Relaxed point defects in Ag2ZnGeTe4 (I-4)

Each is one defect in a periodic cell, named by the atoms that it adds and removes. Nearby atoms may have rearranged, and its site needn't be the most stable one. Unless it was free, the lattice is the bulk crystal's, which may come from another functional.

Sb in place of one Te atom (Ag12Ge6SbTe23Zn6, charge +1), relaxed in r2SCAN:
48
Lattice="-9.5304 3.1768 -6.0511 -3.1768 9.5304 6.0511 3.1768 9.5304 -6.0511" pbc="T T T"
Ge -3.209 12.701 -9.057
Ag -6.361 15.915 -9.033
Ag -6.76 9.848 -8.772
Te -8.058 14.156 -7.648
Te -7.959 7.774 -7.516
Te -4.786 11.259 -7.527
Ag -3.239 9.53 -6.073
Zn -6.469 12.735 -6.078
Zn -6.375 6.36 -5.95
Sb -5.237 14.758 -4.919
Te -7.36 16.888 -4.821
Te -1.454 11.08 -4.674
Te 1.423 8.023 -4.639
Te -7.849 11.115 -4.551
Te -7.849 4.74 -4.496
Te -4.871 7.978 -4.537
Ge -0.063 9.52 -3.108
Ge -6.302 9.598 -3.084
Ag -3.19 6.347 -2.998
Ag -9.542 12.682 -2.967
Ag -3.133 19.029 -2.991
Ag -2.833 12.473 -2.805
Ge -6.235 15.668 -2.698
Te -7.816 8.115 -1.575
Te -1.545 1.71 -1.502
Te -4.807 4.644 -1.494
Te -1.594 8.086 -1.525
Te -4.8 11.098 -1.513
Te -1.592 14.501 -1.516
Te -11.118 10.937 -1.445
Te -4.782 17.379 -1.428
Te -7.992 14.349 -1.341
Ag -0.116 12.69 -0.083
Zn -3.138 3.216 -0.038
Ag -6.265 6.426 0.007
Ag -0.008 6.374 -0.039
Zn -9.434 9.497 -0.017
Zn -3.164 9.604 -0.035
Ag -12.642 12.723 -0.029
Ag -6.379 12.658 0.129
Zn -3.241 15.874 0.051
Te -1.694 4.8 1.498
Te -4.581 7.967 1.51
Te -1.684 11.131 1.536
Te -8.097 11.082 1.593
Te -4.642 14.25 1.551
Ge -3.14 6.366 3.009
Ge -3.162 12.688 3.032

Sb in place of one Te atom (Ag24Ge12SbTe47Zn12, charge -1), relaxed in r2SCAN:
96
Lattice="-9.5304 -9.5304 -6.0511 9.5304 -9.5304 -6.0511 6.3536 -6.3536 12.1022" pbc="T T T"
Te 1.719 -17.49 -10.59
Ag 0.001 -15.891 -9.04
Te 1.599 -20.532 -7.578
Te -4.727 -14.179 -7.551
Te 1.646 -14.189 -7.531
Zn -6.341 -12.713 -6.051
Ag -3.171 -9.542 -6.059
Ag 3.16 -9.538 -6.051
Ag 3.171 -22.21 -6.048
Zn 0.058 -19.02 -5.99
Ag -3.132 -15.879 -6.041
Ag 3.181 -15.893 -6.016
Zn -0.01 -12.752 -6.038
Zn 6.373 -12.701 -6.048
Sb 1.568 -17.479 -4.608
Te 4.906 -14.306 -4.552
Te -1.455 -7.972 -4.557
Te 4.878 -7.968 -4.562
Te 4.876 -20.654 -4.517
Te -1.452 -14.322 -4.501
Te -4.888 -11.096 -4.545
Te 1.455 -11.108 -4.545
Te 7.815 -11.077 -4.545
Ge 0.087 -15.965 -3.098
Ag 3.127 -19.028 -3.037
Ge 6.347 -15.88 -3.021
Ag -3.178 -12.714 -3.02
Ag 3.165 -12.731 -3.011
Ag 9.522 -12.717 -3.038
Ge -6.357 -9.539 -3.017
Ge 0.002 -9.536 -3.026
Ge 6.349 -9.509 -3.016
Ag 3.181 -6.355 -3.028
Ag -3.169 -6.349 -3.039
Te 4.793 -23.693 -1.509
Te -1.553 -17.32 -1.516
Te 4.798 -17.344 -1.493
Te 1.539 -14.431 -1.508
Te 7.913 -14.415 -1.506
Te -1.566 -10.988 -1.498
Te 4.788 -10.998 -1.508
Te -4.782 -8.062 -1.522
Te 1.564 -8.073 -1.505
Te 7.928 -8.099 -1.484
Te -1.555 -4.639 -1.509
Ag 6.356 -25.4 0.003
Ag 6.353 -19.066 0.005
Zn 3.16 -15.868 -0.023
Zn 9.535 -15.871 -0.004
Ag -0.001 -12.713 -0.004
Ag 6.336 -12.719 0.009
Zn -3.197 -9.531 0
Zn 3.188 -9.535 0.003
Ag -0.007 -6.36 0.004
Te 4.645 -20.634 1.518
Te 1.719 -17.505 1.49
Te 8.066 -17.477 1.487
Te -1.71 -14.281 1.5
Te 4.625 -14.281 1.514
Te 10.995 -14.263 1.509
Te 8.068 -11.159 1.489
Te 1.711 -11.14 1.506
Te -1.726 -7.918 1.504
Te 4.654 -7.914 1.5
Te 1.72 -4.799 1.498
Ge 3.177 -19.06 3.027
Ge 9.511 -19.049 3.029
Ag 0.004 -15.897 3.016
Ag 6.353 -15.882 3.029
Ag 12.696 -15.883 3.038
Ge -3.173 -12.708 3.013
Ge 3.179 -12.7 3.027
Ge 9.527 -12.693 3.027
Ag -0.007 -9.528 3.026
Ag 6.386 -9.524 3.026
Ge 3.189 -6.353 3.026
Te 4.753 -17.614 4.545
Te 1.618 -14.173 4.541
Te 7.971 -14.167 4.545
Te -1.611 -11.254 4.549
Te 4.748 -11.241 4.542
Te 1.618 -7.811 4.545
Te 11.09 -17.604 4.554
Te 11.09 -11.247 4.562
Te 4.73 -4.89 4.561
Zn 6.363 -12.706 6.049
Ag 9.513 -9.513 6.031
Zn 6.365 -6.368 6.041
Zn 0.009 -12.711 6.054
Zn 12.705 -12.709 6.054
Ag 3.178 -9.529 6.053
Te 1.457 -11.082 7.557
Te 7.819 -11.091 7.556
Te 4.887 -7.96 7.563
Ge 6.357 -9.526 9.074
Te 7.917 -8.071 10.603

Sb in place of one Te atom (Ag24Ge12SbTe47Zn12, atomic moments summing to 0.6 μB), relaxed in r2SCAN:
96
Lattice="-9.5304 -9.5304 -6.0511 9.5304 -9.5304 -6.0511 6.3536 -6.3536 12.1022" pbc="T T T"
Te 1.706 -17.485 -10.588
Ag -0.019 -15.896 -9.047
Te 1.59 -20.523 -7.566
Te -4.731 -14.174 -7.547
Te 1.61 -14.196 -7.521
Zn -6.35 -12.705 -6.052
Zn 6.374 -12.675 -6.07
Zn 0.029 -19.036 -5.98
Ag -3.172 -15.883 -6.037
Ag 3.201 -15.889 -6.008
Zn -0.014 -12.728 -6.021
Ag -3.179 -9.537 -6.049
Ag 3.168 -9.527 -6.038
Te 4.899 -20.683 -4.569
Sb 1.543 -17.476 -4.571
Te 4.908 -14.279 -4.552
Te -1.466 -7.967 -4.554
Te 4.884 -7.946 -4.563
Te -1.463 -14.338 -4.521
Te -4.893 -11.096 -4.54
Te 1.46 -11.1 -4.538
Te 7.824 -11.075 -4.543
Ge 0.05 -15.928 -3.055
Ag 3.223 -19.051 -3.04
Ge 6.362 -15.867 -3.047
Ag -3.178 -12.717 -3.022
Ag 3.165 -12.716 -3.005
Ag 9.519 -12.716 -3.031
Ge -6.371 -9.542 -3.026
Ge 0.001 -9.527 -3.029
Ge 6.358 -9.506 -3.025
Ag -3.173 -6.35 -3.026
Ag 3.181 -6.354 -3.015
Te 4.788 -23.683 -1.508
Te -1.556 -17.329 -1.5
Te 4.786 -17.312 -1.51
Te 1.532 -14.417 -1.491
Te 7.905 -14.422 -1.5
Te -1.558 -10.993 -1.514
Te 4.788 -10.98 -1.515
Te -4.794 -8.076 -1.515
Te 1.562 -8.075 -1.505
Te 7.912 -8.087 -1.473
Te -1.553 -4.63 -1.513
Ag 6.355 -25.395 0
Zn 3.171 -22.207 -0.019
Ag 6.327 -19.049 -0.009
Zn 3.154 -15.855 0.002
Zn 9.521 -15.883 0.003
Ag -0.01 -12.699 0.011
Ag 6.332 -12.709 -0.005
Ag 12.69 -12.697 -0.019
Zn -3.169 -9.527 -0.014
Zn 3.178 -9.528 0.005
Ag -0.001 -6.355 -0.006
Te 4.641 -20.625 1.519
Te 1.711 -17.496 1.5
Te 8.042 -17.495 1.505
Te -1.712 -14.281 1.504
Te 4.637 -14.269 1.522
Te 10.987 -14.265 1.504
Te 1.704 -11.135 1.507
Te 8.037 -11.143 1.494
Te -1.71 -7.921 1.502
Te 4.642 -7.918 1.515
Te 1.709 -4.789 1.495
Ge 3.172 -19.056 3.032
Ge 9.518 -19.07 3.029
Ag -0.001 -15.885 3.035
Ag 6.346 -15.882 3.045
Ag 12.699 -15.875 3.035
Ge -3.169 -12.712 3.015
Ge 3.164 -12.7 3.03
Ge 9.506 -12.697 3.003
Ag -0.005 -9.53 3.037
Ag 6.357 -9.524 3.049
Ge 3.171 -6.35 3.022
Te 11.075 -17.595 4.546
Te -1.63 -11.241 4.549
Te 11.08 -11.207 4.503
Te 4.727 -4.893 4.545
Te 4.745 -17.615 4.56
Te 1.611 -14.168 4.554
Te 7.976 -14.16 4.553
Te 4.731 -11.248 4.552
Te 1.612 -7.81 4.551
Zn 6.346 -6.35 6.046
Zn -0.012 -12.704 6.051
Zn 6.353 -12.702 6.052
Ag 3.171 -9.526 6.057
Ag 9.521 -9.526 6.053
Te 1.457 -11.095 7.558
Te 7.819 -11.099 7.565
Te 4.88 -7.955 7.557
Ge 6.359 -9.515 9.071
Te 7.913 -8.065 10.606

One Te vacancy (Ag16Ge8Te31Zn8), relaxed in HSE06+D3(BJ):
63
Lattice="-12.5196 0 0 -12.5196 -12.5196 0 6.2598 6.2598 11.8706" pbc="T T T"
Ag -18.776 -12.437 0.015
Zn -9.399 -9.376 0.023
Zn -15.669 -9.337 0.041
Ag -6.368 -6.266 0
Zn -3.194 -3.026 0.008
Te -17.079 -4.763 1.435
Te -10.722 -4.776 1.368
Te -23.38 -10.982 1.499
Te -7.923 -7.862 1.545
Te -7.923 -1.467 1.526
Te -1.69 -1.533 1.53
Te -17.141 -10.902 1.584
Te -14.176 -7.803 1.562
Ag -12.458 -3.247 2.875
Ag -6.159 -3.094 2.936
Ge -15.671 -6.258 2.993
Ge -9.384 -6.302 2.988
Ge -9.416 0.031 3.016
Ge -3.126 0.042 2.975
Ag -12.352 -9.259 3.087
Ag -18.946 -9.492 3.229
Te -7.797 -4.818 4.376
Te -10.843 -1.594 4.427
Te -17.173 -7.723 4.509
Te -14.13 -4.79 4.452
Te -4.687 -1.344 4.493
Te -1.545 1.48 4.454
Te -10.719 -7.73 4.687
Te -8.242 1.547 4.798
Zn -12.745 -0.401 5.595
Zn -12.572 -6.317 5.871
Zn -6.368 -6.329 5.935
Zn -6.316 0.142 5.912
Ag -9.333 -3.28 6.007
Ag -3.207 -3.137 5.986
Ag -3.083 3.141 6.025
Ag -10.034 2.368 6.977
Te -20.368 -8.076 7.275
Te -4.852 -4.778 7.444
Te -11.106 -4.738 7.42
Te -7.623 -1.647 7.351
Te -13.806 -7.938 7.464
Te -13.989 -1.581 7.489
Te -4.811 1.59 7.466
Ge 0.476 2.981 8.616
Ag -15.565 -6.353 8.886
Ag -9.296 -6.336 8.877
Ge -12.476 -3.151 8.89
Ge -6.229 -3.161 8.921
Ag -9.213 -0.109 8.946
Ge -6.267 3.168 8.876
Ag -3.097 0.082 9.04
Te -1.31 1.799 10.237
Te -14.069 -4.534 10.369
Te -7.835 -4.55 10.389
Te -4.749 -1.671 10.419
Te -10.993 -1.63 10.366
Te -7.867 1.775 10.358
Te -4.729 4.56 10.41
Te 1.511 4.635 10.386
Ag -6.363 0.048 11.849
Zn -2.964 3.141 11.782
Ag -6.297 -6.256 11.865

Pd in place of one Ag atom (Ag11Ge6PdTe24Zn6, atomic moments summing to 0.7 μB), relaxed in r2SCAN:
48
Lattice="-9.5304 3.1768 -6.0511 -3.1768 9.5304 6.0511 3.1768 9.5304 -6.0511" pbc="T T T"
Ag -6.387 9.579 -9.126
Te -7.961 7.832 -7.598
Te -4.758 11.241 -7.564
Te -7.965 14.169 -7.564
Zn -6.386 6.353 -6.055
Ag -9.515 9.508 -6.053
Ag -9.512 15.899 -6.07
Ag -3.193 9.525 -6.047
Zn 0.018 12.646 -6.038
Zn -6.371 12.708 -6.049
Pd -9.523 22.202 -6.03
Te -7.882 4.703 -4.624
Te 1.481 8.049 -4.637
Te -4.887 14.322 -4.564
Te -7.811 17.47 -4.556
Te -4.908 7.95 -4.546
Te -7.824 11.086 -4.54
Te -1.468 11.068 -4.531
Ag -9.515 6.335 -3.056
Ge -6.375 3.188 -3.039
Ag -3.193 6.347 -3.011
Ge -6.36 9.523 -3.026
Ge -0.009 9.498 -3.006
Ag -9.541 12.704 -3.026
Ag -3.181 12.708 -3.024
Ge -6.352 15.88 -3.042
Ag -3.173 19.06 -3
Te -4.772 4.611 -1.489
Te -1.586 8.046 -1.477
Te -7.946 8.073 -1.516
Te -4.798 10.999 -1.505
Te -11.195 11.091 -1.469
Te -7.932 14.431 -1.518
Te -1.563 14.429 -1.519
Te -4.8 17.343 -1.495
Te -1.495 1.589 -1.417
Ag -6.348 6.367 -0.022
Zn -3.197 9.529 0.007
Zn -9.537 9.583 -0.003
Ag -6.35 12.735 -0.007
Zn -3.169 15.88 0.011
Te -1.713 4.769 1.491
Te -4.638 7.908 1.518
Te -1.706 11.148 1.479
Te -8.045 11.158 1.52
Te -4.637 14.265 1.53
Ge -3.145 6.358 3.029
Ge -3.176 12.659 3.04

Pd in place of one Ag atom (Ag23Ge12PdTe48Zn12, charge +1), relaxed in r2SCAN:
96
Lattice="-9.5304 -9.5304 -6.0511 9.5304 -9.5304 -6.0511 6.3536 -6.3536 12.1022" pbc="T T T"
Ag 0.054 -19.022 -12.042
Te 1.667 -17.451 -10.43
Pd 0 -15.874 -9.084
Te 1.572 -14.205 -7.735
Te 1.622 -20.546 -7.544
Te -4.735 -14.172 -7.529
Zn 0.009 -19.017 -6.11
Ag 3.117 -15.823 -6.115
Zn -0.005 -12.744 -6.104
Zn 6.352 -12.723 -6.067
Ag -3.176 -9.507 -6.031
Te 1.472 -17.434 -4.569
Te -1.464 -14.338 -4.58
Te 4.866 -14.329 -4.571
Te 1.472 -11.116 -4.59
Te 7.817 -11.102 -4.572
Te 4.871 -7.966 -4.564
Te 4.898 -20.672 -4.54
Te -4.884 -11.091 -4.547
Te -1.451 -7.954 -4.544
Ge 6.324 -9.557 -3.067
Ag 3.168 -19.057 -3.037
Ge 0.005 -15.882 -3.036
Ge 6.339 -15.901 -3.028
Ag -3.164 -12.725 -3.038
Ag 3.174 -12.707 -3.038
Ag 9.531 -12.711 -3.032
Ge -6.329 -9.556 -2.985
Ge -0.002 -9.553 -3.048
Ag -3.184 -6.364 -3.013
Ag 3.181 -6.351 -3.015
Te 7.962 -8.021 -1.683
Te 4.814 -23.702 -1.474
Te 4.774 -17.365 -1.484
Te -1.55 -17.349 -1.509
Te 1.561 -14.416 -1.511
Te 7.888 -14.403 -1.517
Te -1.563 -11.004 -1.52
Te 4.799 -11.007 -1.498
Te -4.792 -8.065 -1.472
Te 1.564 -8.091 -1.525
Te -1.553 -4.642 -1.51
Ag 6.401 -6.41 -0.062
Zn -3.16 -15.884 0.001
Zn 3.172 -15.872 0.004
Zn 9.534 -15.859 -0.037
Ag 0.004 -12.7 0.002
Ag 6.355 -12.701 0.036
Ag 12.718 -12.72 0.025
Zn -3.157 -9.536 0.006
Zn 3.175 -9.538 -0.004
Ag 0.007 -6.367 -0.009
Zn 3.177 -3.185 0.02
Zn 3.225 -22.244 0.053
Ag 6.3 -19.096 0.057
Te 1.704 -17.493 1.5
Te 8.069 -17.479 1.465
Te -1.707 -14.263 1.508
Te 4.622 -14.259 1.523
Te 10.998 -14.282 1.514
Te 1.703 -11.133 1.514
Te 8.089 -11.111 1.481
Te -1.702 -7.921 1.517
Te 4.666 -7.927 1.473
Te 1.714 -4.804 1.506
Te 4.683 -20.662 1.676
Ge 9.56 -19.03 2.973
Ag -0.004 -15.875 3.034
Ag 6.363 -15.873 3.014
Ag 12.725 -15.871 3.047
Ge -3.17 -12.705 3.038
Ge 3.157 -12.691 3.049
Ge 9.564 -12.681 3.021
Ag 6.365 -9.526 3.015
Ge 3.207 -6.347 3.015
Ge 3.153 -19.02 3.069
Ag -0.006 -9.538 3.054
Te 7.973 -14.137 4.518
Te 4.752 -11.236 4.537
Te 1.637 -7.808 4.537
Te 4.755 -4.888 4.547
Te 4.743 -17.568 4.558
Te 11.084 -17.598 4.552
Te 1.587 -14.165 4.58
Te -1.631 -11.238 4.578
Te 11.137 -11.234 4.573
Ag 9.51 -15.865 6.024
Ag 3.201 -9.52 6.044
Ag 9.533 -9.534 6.046
Zn -0.036 -12.704 6.108
Zn 6.369 -12.692 6.054
Te 1.488 -11.09 7.538
Te 7.825 -11.076 7.577
Te 4.898 -7.953 7.564
Ge 6.358 -9.506 9.095
Te 7.934 -8.048 10.631

Pd in place of one Ag atom (Ag23Ge12PdTe48Zn12, charge -1), relaxed in r2SCAN:
96
Lattice="-9.5304 -9.5304 -6.0511 9.5304 -9.5304 -6.0511 6.3536 -6.3536 12.1022" pbc="T T T"
Te 1.613 -17.407 -10.541
Pd -0.007 -15.891 -9.067
Te 1.623 -20.511 -7.564
Te -1.532 -17.51 -7.614
Te 1.528 -14.271 -7.628
Te -4.717 -14.165 -7.558
Zn -0.01 -19.027 -6.089
Ag -3.142 -15.9 -6.069
Ag 3.156 -15.869 -6.082
Zn 0.019 -12.752 -6.088
Zn -6.334 -12.71 -6.056
Zn 6.353 -12.693 -6.057
Ag -9.5 -9.508 -6.033
Ag 3.188 -9.525 -6.033
Te 4.893 -20.674 -4.559
Te 4.88 -14.315 -4.571
Te 1.461 -11.113 -4.565
Te 7.816 -11.09 -4.551
Te -1.466 -7.963 -4.552
Te 1.472 -17.453 -4.547
Te -1.467 -14.316 -4.543
Te -4.893 -11.083 -4.546
Te 4.911 -7.959 -4.55
Ge -6.392 -9.485 -3.063
Ag 3.181 -19.065 -3.025
Ge 0.005 -15.885 -3.034
Ge 6.346 -15.871 -3.037
Ag -3.183 -12.707 -3.025
Ag 3.187 -12.699 -3.026
Ag 9.534 -12.7 -3.026
Ge 0.013 -9.532 -3.041
Ge 6.397 -9.489 -3.005
Ag 3.196 -6.352 -3.025
Ag -3.185 -6.345 -3.026
Te 4.798 -23.705 -1.506
Te 4.803 -17.352 -1.507
Te -1.555 -17.35 -1.505
Te 1.572 -14.426 -1.511
Te 7.918 -14.42 -1.511
Te -1.556 -10.989 -1.514
Te 4.81 -10.984 -1.512
Te -4.793 -8.076 -1.508
Te 1.572 -8.071 -1.511
Te -1.557 -4.633 -1.51
Zn 3.229 -22.218 0.03
Ag 0.016 -19.065 -0.001
Ag 6.343 -19.078 0.011
Zn 3.187 -15.886 -0.004
Zn 9.526 -15.88 0.004
Ag 0.006 -12.706 -0.004
Ag 6.357 -12.706 0.004
Ag 12.701 -12.702 -0.007
Zn -3.173 -9.524 -0.008
Zn 3.188 -9.533 -0.005
Ag 0.004 -6.354 -0.004
Te 1.731 -17.5 1.505
Te 8.064 -17.498 1.5
Te -1.711 -14.274 1.504
Te 4.64 -14.272 1.515
Te 10.995 -14.271 1.512
Te 1.709 -11.134 1.504
Te 8.076 -11.124 1.484
Te -1.711 -7.915 1.508
Te 4.653 -7.913 1.493
Te 1.718 -4.786 1.498
Te 4.755 -20.709 1.56
Ge 3.227 -19.102 2.989
Ag 0.007 -15.887 3.031
Ag 6.359 -15.883 3.036
Ag 12.703 -15.887 3.039
Ge -3.179 -12.707 3.026
Ge 3.164 -12.708 3.032
Ge 9.537 -12.687 3.025
Ag -0.005 -9.53 3.036
Ag 6.353 -9.535 3.026
Ge 3.178 -6.358 3.017
Ge 9.483 -19.088 3.059
Te 4.745 -17.617 4.541
Te 11.078 -17.603 4.546
Te 7.984 -14.166 4.548
Te -1.616 -11.249 4.543
Te 4.734 -4.898 4.546
Te 1.598 -14.16 4.565
Te 11.12 -11.256 4.559
Te 4.733 -11.247 4.554
Te 1.614 -7.812 4.55
Ag 3.184 -15.889 6.037
Zn 6.361 -12.708 6.047
Zn 6.354 -6.355 6.048
Zn -0.045 -12.722 6.084
Ag 3.158 -9.539 6.067
Te 1.43 -11.092 7.564
Te 7.822 -11.096 7.557
Te 4.887 -7.967 7.552
Ge 6.364 -9.522 9.077
Te 7.92 -8.066 10.61

Pd in place of one Ag atom (Ag11Ge6PdTe24Zn6, atomic moments summing to 0.7 μB), relaxed in r2SCAN+rVV10:
48
Lattice="-9.4791 3.1597 -6.0026 -3.1597 9.4791 6.0026 3.1597 9.4791 -6.0026" pbc="T T T"
Ag -6.355 9.527 -9.057
Te -7.911 7.793 -7.536
Te -4.737 11.174 -7.505
Te -7.917 14.1 -7.506
Zn -6.349 6.316 -6.006
Ag -9.46 9.455 -6.006
Ag -3.173 9.478 -6
Zn -6.338 12.639 -6.004
Zn 0.02 12.575 -5.991
Ag -9.458 15.813 -6.024
Pd -9.476 22.082 -5.977
Te -7.842 4.678 -4.591
Te 1.471 7.996 -4.6
Te -4.875 7.905 -4.514
Te -7.784 11.03 -4.507
Te -1.463 11.012 -4.493
Te -4.854 14.241 -4.534
Te -7.773 17.379 -4.523
Ge -6.34 3.173 -3.011
Ag -9.459 6.303 -3.035
Ag -3.18 6.313 -2.983
Ge -0.01 9.441 -2.978
Ge -6.323 9.472 -3.001
Ag -9.489 12.634 -3.004
Ag -3.164 12.641 -2.999
Ge -6.315 15.795 -3.017
Ag -3.159 18.96 -2.975
Te -4.742 4.59 -1.47
Te -7.911 8.028 -1.501
Te -1.583 7.994 -1.459
Te -4.768 10.947 -1.488
Te -11.133 11.039 -1.456
Te -7.893 14.348 -1.507
Te -1.557 14.346 -1.505
Te -4.767 17.254 -1.477
Te -1.492 1.577 -1.408
Ag -6.311 6.339 -0.024
Zn -9.492 9.534 -0.006
Zn -3.179 9.479 0.008
Ag -6.319 12.667 -0.007
Zn -3.153 15.787 0.016
Te -1.699 4.741 1.475
Te -4.618 7.873 1.506
Te -8 11.094 1.506
Te -1.69 11.087 1.464
Te -4.622 14.19 1.518
Ge -3.127 6.326 3.006
Ge -3.161 12.59 3.017

Pd in place of one Ag atom (Ag23Ge12PdTe48Zn12, charge +1), relaxed in r2SCAN+rVV10:
96
Lattice="-9.4791 -9.4791 -6.0026 9.4791 -9.4791 -6.0026 6.3194 -6.3194 12.0051" pbc="T T T"
Ag 0.056 -18.918 -11.949
Te 1.658 -17.361 -10.353
Pd 0.003 -15.79 -9.012
Te 1.562 -14.13 -7.669
Te 1.609 -20.441 -7.481
Te -4.713 -14.103 -7.47
Zn 0.001 -18.913 -6.07
Ag 3.093 -15.738 -6.066
Zn -0.004 -12.677 -6.059
Zn 6.315 -12.656 -6.022
Ag -3.156 -9.456 -5.983
Te 1.465 -11.061 -4.558
Te 4.863 -20.554 -4.507
Te 1.464 -17.346 -4.538
Te -1.459 -14.259 -4.546
Te 4.831 -14.25 -4.538
Te -4.849 -11.04 -4.515
Te 7.779 -11.045 -4.543
Te -1.448 -7.903 -4.51
Te 4.841 -7.92 -4.53
Ag 3.145 -18.95 -3.015
Ge 0.004 -15.8 -3.009
Ge 6.303 -15.816 -3.006
Ag -3.142 -12.656 -3.014
Ag 3.151 -12.639 -3.016
Ag 9.476 -12.638 -3.008
Ge -6.291 -9.51 -2.963
Ge -0.005 -9.5 -3.027
Ge 6.287 -9.51 -3.042
Ag -3.17 -6.33 -2.985
Ag 3.162 -6.322 -2.993
Te 7.918 -7.976 -1.668
Te 4.784 -23.579 -1.46
Te -1.55 -17.264 -1.495
Te 4.743 -17.278 -1.472
Te 1.554 -14.334 -1.494
Te 7.848 -14.32 -1.504
Te 4.765 -10.96 -1.485
Te -1.557 -10.949 -1.503
Te -4.766 -8.017 -1.455
Te 1.557 -8.045 -1.51
Te -1.547 -4.624 -1.495
Ag 6.368 -6.376 -0.062
Zn -3.144 -15.797 -0.001
Zn 3.159 -15.785 0.003
Zn 9.482 -15.774 -0.038
Ag 0.003 -12.63 0.005
Ag 6.321 -12.633 0.038
Zn -3.141 -9.484 0.005
Zn 3.156 -9.49 -0.007
Ag 0.005 -6.337 -0.007
Zn 3.159 -3.174 0.021
Zn 3.209 -22.121 0.055
Ag 6.262 -18.993 0.053
Te 8.019 -17.383 1.449
Te 1.688 -17.393 1.483
Te -1.695 -14.189 1.496
Te 4.602 -14.186 1.51
Te 10.944 -14.21 1.499
Te 1.687 -11.068 1.502
Te 8.042 -11.047 1.465
Te -1.689 -7.884 1.503
Te 4.643 -7.888 1.455
Te 1.694 -4.776 1.493
Te 4.659 -20.552 1.657
Ge 9.509 -18.928 2.949
Ge 3.135 -18.915 3.042
Ag -0.004 -15.788 3.01
Ag 6.329 -15.788 2.99
Ag 12.655 -15.785 3.026
Ge -3.157 -12.634 3.012
Ge 3.138 -12.623 3.026
Ge 9.514 -12.612 2.996
Ag -0.008 -9.486 3.034
Ag 6.327 -9.479 2.986
Ge 3.189 -6.314 2.989
Te 4.722 -17.468 4.524
Te 11.026 -17.496 4.517
Te 1.574 -14.094 4.547
Te 7.926 -14.064 4.485
Te -1.62 -11.174 4.545
Te 4.729 -11.17 4.504
Te 11.081 -11.17 4.54
Te 1.624 -7.772 4.504
Te 4.732 -4.857 4.511
Ag 9.456 -15.781 5.977
Zn 6.337 -12.621 6.004
Ag 3.183 -9.469 5.997
Ag 9.481 -9.486 5.996
Ag 3.171 -3.174 6.027
Zn -0.039 -12.64 6.058
Te 1.484 -11.038 7.476
Te 7.787 -11.019 7.515
Te 4.865 -7.904 7.501
Ge 6.323 -9.453 9.022
Te 7.896 -8.003 10.55

Pd in place of one Ag atom (Ag23Ge12PdTe48Zn12, charge -1), relaxed in r2SCAN+rVV10:
96
Lattice="-9.4791 -9.4791 -6.0026 9.4791 -9.4791 -6.0026 6.3194 -6.3194 12.0051" pbc="T T T"
Ag 0.022 -18.938 -11.986
Te 1.601 -17.315 -10.464
Pd -0.01 -15.808 -9
Te 1.524 -14.204 -7.565
Te 1.607 -20.407 -7.508
Te -1.529 -17.411 -7.547
Te -4.701 -14.091 -7.501
Zn 0.023 -12.687 -6.051
Zn -0.014 -18.928 -6.047
Ag -3.132 -15.806 -6.022
Ag 3.147 -15.781 -6.028
Zn -6.309 -12.64 -6.014
Zn 6.321 -12.625 -6.012
Ag 3.166 -9.476 -5.991
Te 4.856 -20.554 -4.529
Te 1.466 -17.361 -4.521
Te -1.463 -14.231 -4.514
Te 4.851 -14.232 -4.536
Te 1.455 -11.06 -4.537
Te -4.865 -11.029 -4.518
Te 7.773 -11.034 -4.516
Te -1.462 -7.912 -4.52
Te 4.876 -7.916 -4.523
Ag 3.161 -18.954 -3.001
Ge 0.003 -15.798 -3.015
Ge 6.311 -15.786 -3.011
Ag -3.165 -12.635 -3.005
Ag 3.163 -12.631 -3.004
Ag 9.477 -12.634 -3.007
Ge 0.012 -9.481 -3.023
Ge -6.357 -9.437 -3.044
Ge 6.358 -9.436 -2.98
Ag -3.169 -6.313 -3.001
Ag 3.174 -6.322 -3.004
Te 4.767 -23.582 -1.494
Te -1.555 -17.26 -1.498
Te 4.773 -17.263 -1.492
Te 1.56 -14.342 -1.497
Te 7.878 -14.34 -1.496
Te -1.55 -10.934 -1.504
Te 4.775 -10.93 -1.502
Te -4.768 -8.029 -1.498
Te 1.561 -8.021 -1.495
Te -1.554 -4.613 -1.498
Zn 3.203 -22.097 0.021
Ag 0.011 -18.958 -0.003
Ag 6.304 -18.974 0.016
Zn 3.168 -15.797 -0.008
Zn 9.476 -15.798 0.001
Ag 0.003 -12.635 -0.003
Ag 6.321 -12.635 -0.001
Ag 12.629 -12.633 -0.011
Zn -3.158 -9.474 -0.016
Zn 3.169 -9.48 -0.009
Ag -0.002 -6.318 -0.004
Te 4.722 -20.599 1.542
Te 1.713 -17.397 1.488
Te 8.017 -17.4 1.485
Te -1.704 -14.197 1.488
Te 4.619 -14.195 1.497
Te 10.938 -14.197 1.494
Te 1.695 -11.068 1.488
Te 8.025 -11.06 1.467
Te -1.703 -7.878 1.491
Te 4.63 -7.872 1.476
Te 1.7 -4.756 1.48
Ge 3.205 -18.993 2.962
Ge 9.433 -18.989 3.032
Ag 0.003 -15.797 3.004
Ag 6.324 -15.795 3.01
Ag 12.63 -15.798 3.015
Ge -3.167 -12.631 3
Ge 3.146 -12.638 3.006
Ge 9.484 -12.617 2.996
Ag -0.008 -9.479 3.01
Ag 6.315 -9.485 2.998
Ge 3.158 -6.323 2.991
Te 4.722 -17.516 4.506
Te 11.02 -17.506 4.508
Te 1.585 -14.089 4.53
Te 7.936 -14.092 4.511
Te -1.606 -11.18 4.511
Te 4.709 -11.18 4.515
Te 11.059 -11.186 4.52
Te 1.603 -7.779 4.515
Te 4.71 -4.863 4.507
Ag 3.169 -15.801 5.988
Zn -0.044 -12.653 6.033
Zn 6.325 -12.637 5.993
Ag 3.144 -9.487 6.018
Zn 6.318 -6.321 5.994
Te 1.432 -11.036 7.498
Te 7.783 -11.039 7.491
Te 4.851 -7.914 7.489
Ge 6.324 -9.469 9.001
Te 7.873 -8.014 10.523
